Relaxed surfaces of Sr3Ga2O6 (I4/mmm)

Miller indices refer to the conventional cell with roughly a = 3.9 Å, c = 20.1 Å. A slab's termination, or an adsorbate's site, needn't be the most stable one. Unless it was free, the lattice is the bulk crystal's, which may come from another functional.

A (001) slab (2 Ga, 6 O and 3 Sr atoms), relaxed in r2SCAN:
11
Lattice="3.8509 0 0 0 3.8509 0 0 0 23.3194" pbc="T T F"
O 0 0 7.701
Sr 1.925 1.925 8.012
Ga 0 0 9.553
O 1.925 0 9.952
O 0 1.925 9.952
Sr 1.925 1.925 11.66
O 1.925 0 13.367
O 0 1.925 13.367
Ga 0 0 13.767
Sr 1.925 1.925 15.307
O 0 0 15.618

A (001) slab with H added as an adsorbate (8 Ga, 1 H, 24 O and 12 Sr atoms), relaxed in r2SCAN with the first 24 atoms held:
45
Lattice="7.7018 0 0 0 7.7018 0 0 0 23.3194" pbc="T T F"
O 0 0 6.451
O 3.851 0 6.451
O 0 3.851 6.451
O 3.851 3.851 6.451
Sr 1.925 1.925 6.762
Sr 5.776 1.925 6.762
Sr 1.925 5.776 6.762
Sr 5.776 5.776 6.762
Ga 0 0 8.303
Ga 3.851 0 8.303
Ga 0 3.851 8.303
Ga 3.851 3.851 8.303
O 1.925 0 8.702
O 5.776 0 8.702
O 0 1.925 8.702
O 3.851 1.925 8.702
O 1.925 3.851 8.702
O 5.776 3.851 8.702
O 0 5.776 8.702
O 3.851 5.776 8.702
Sr 1.925 1.925 10.41
Sr 5.776 1.925 10.41
Sr 1.925 5.776 10.41
Sr 5.776 5.776 10.41
O 3.85 1.911 12.132
O 1.918 3.851 12.129
O 5.788 3.851 12.128
O 3.849 5.791 12.13
O 0.001 1.903 12.235
O 0.001 5.798 12.234
O 1.896 0 12.257
O 5.799 0 12.262
Ga 3.864 3.852 12.437
Ga 0.001 0 12.466
Ga 7.695 3.851 12.538
Ga 3.849 7.701 12.55
Sr 2.003 2.017 14.016
Sr 1.997 5.688 14.02
Sr 5.717 1.976 14.059
Sr 5.718 5.724 14.063
O 3.843 3.851 14.324
O 3.803 0 14.416
O 0.011 3.848 14.404
O 7.497 7.685 14.564
H 0.299 0.021 15.389
